Relaxed structures from a DFT study of Sn on Ga's site in free-standing monolayer GaSe

They can include metastable forms and reference structures, such as a clean host or a free molecule. Learned potentials proposed many of the starting structures, and made any amorphous part.

A slab (Ga71Se72Sn, charge -1), relaxed in rev-vdW-DF2:
144
Lattice="22.7553 0 0 -11.3777 19.7067 0 0 0 21" pbc="T T F"
Se 9.217 18.459 7.673
Se -0.003 2.205 8.134
Se 15.15 2.194 8.121
Se 18.983 2.212 8.146
Se 13.256 5.471 8.148
Se 17.061 5.479 8.124
Se 11.366 8.745 8.148
Se -3.788 8.767 8.134
Se 15.166 8.756 8.138
Se -5.679 12.042 8.134
Se 5.672 12.012 8.141
Se 9.476 12.023 8.121
Se 13.275 12.035 8.124
Se 3.762 15.31 8.113
Se 7.549 15.268 8.087
Se 11.407 15.334 8.146
Se -9.471 18.602 8.135
Se 1.861 18.613 8.14
Se 5.619 18.61 8.086
Se 7.543 2.184 8.224
Se 11.348 2.188 8.176
Se 5.663 5.44 8.224
Se -1.892 5.481 8.19
Se 9.456 5.459 8.185
Se 0.004 8.749 8.177
Se 3.782 8.733 8.184
Se 7.568 8.734 8.176
Se -1.895 12.044 8.159
Se 1.889 12.03 8.159
Se -7.577 15.328 8.191
Se -3.799 15.336 8.178
Se -0.015 15.328 8.159
Se -1.924 18.615 8.184
Se 3.739 2.158 8.343
Se 1.887 5.424 8.268
Se -5.738 18.629 8.268
Ga 9.44 16.491 9.163
Ga 11.046 19.517 9.159
Ga 7.624 19.636 9.163
Ga 15.147 0.001 9.3
Ga 13.266 3.28 9.324
Ga 17.062 3.28 9.295
Ga 11.364 6.561 9.337
Ga 15.168 6.563 9.312
Ga 18.952 6.577 9.319
Ga 5.674 9.843 9.346
Ga 9.474 9.849 9.325
Ga -5.686 9.855 9.311
Ga -1.898 9.85 9.334
Ga 13.267 9.854 9.312
Ga -3.796 13.137 9.334
Ga -0.001 13.137 9.335
Ga 3.79 13.134 9.317
Ga 7.575 13.117 9.3
Ga 11.372 13.136 9.295
Ga 15.172 13.125 9.319
Ga 1.892 16.422 9.317
Ga 5.675 16.414 9.255
Ga -0.016 19.699 9.346
Ga -1.85 3.267 9.354
Ga 5.657 3.266 9.442
Ga 9.455 3.274 9.373
Ga -0.002 6.566 9.382
Ga 3.773 6.555 9.397
Ga 7.562 6.551 9.373
Ga 1.894 9.847 9.353
Ga -5.692 16.422 9.382
Ga -1.903 16.424 9.353
Ga -9.474 16.471 9.355
Ga -3.815 19.697 9.397
Ga 1.795 3.21 9.489
Ga -7.701 19.657 9.49
Ga 9.54 16.552 11.644
Ga 7.727 19.693 11.644
Ga 17.066 3.289 11.747
Ga 11.381 13.135 11.748
Ga 5.719 16.44 11.71
Ga 15.21 0.01 11.752
Sn 0.455 0.262 11.756
Ga -1.869 3.337 11.829
Ga 9.468 3.277 11.831
Ga 13.279 3.28 11.783
Ga -3.814 6.609 11.772
Ga -0.008 6.602 11.839
Ga 7.572 6.561 11.831
Ga 11.371 6.565 11.794
Ga 15.169 6.564 11.77
Ga -5.685 9.855 11.768
Ga -1.898 9.864 11.793
Ga 1.905 9.871 11.812
Ga 5.699 9.883 11.803
Ga 9.48 9.86 11.783
Ga 13.269 9.855 11.77
Ga -7.561 13.099 11.772
Ga -3.784 13.131 11.793
Ga 0.015 13.146 11.792
Ga 3.814 13.158 11.776
Ga 7.614 13.167 11.753
Ga -9.423 16.419 11.83
Ga -5.665 16.399 11.839
Ga -1.877 16.421 11.812
Ga 1.924 16.43 11.776
Ga 0.031 19.7 11.803
Ga 5.659 3.267 11.896
Ga 3.8 6.604 11.851
Ga -3.759 19.696 11.851
Ga 1.812 3.329 11.967
Ga -7.59 19.611 11.968
Se 15.183 2.192 12.947
Se 18.958 2.161 12.872
Se 17.06 5.473 12.946
Se 15.168 8.757 12.942
Se 13.27 12.038 12.946
Se 9.49 12.053 12.948
Se 11.351 15.338 12.873
Se 3.836 15.353 12.936
Se 7.652 15.395 12.852
Se 5.781 18.636 12.851
Se 9.617 18.69 12.898
Se 7.593 2.181 13.04
Se 11.391 2.187 12.979
Se -1.951 5.545 12.975
Se 5.685 5.485 13.04
Se 9.486 5.477 12.996
Se 13.276 5.473 12.959
Se -3.806 8.783 12.967
Se -0.004 8.802 12.996
Se 3.811 8.81 13.005
Se 7.59 8.772 12.979
Se 11.378 8.761 12.959
Se -5.674 12.019 12.967
Se -1.883 12.051 12.97
Se 1.919 12.07 12.97
Se 5.718 12.087 12.958
Se -7.551 15.244 12.976
Se -3.757 15.302 12.996
Se 0.035 15.333 12.97
Se -1.842 18.602 13.005
Se 1.949 18.615 12.958
Se 3.755 2.168 13.064
Se 1.907 5.575 13.055
Se -5.596 18.571 13.055
Se -0.101 2.517 13.325
Se -9.248 18.36 13.327
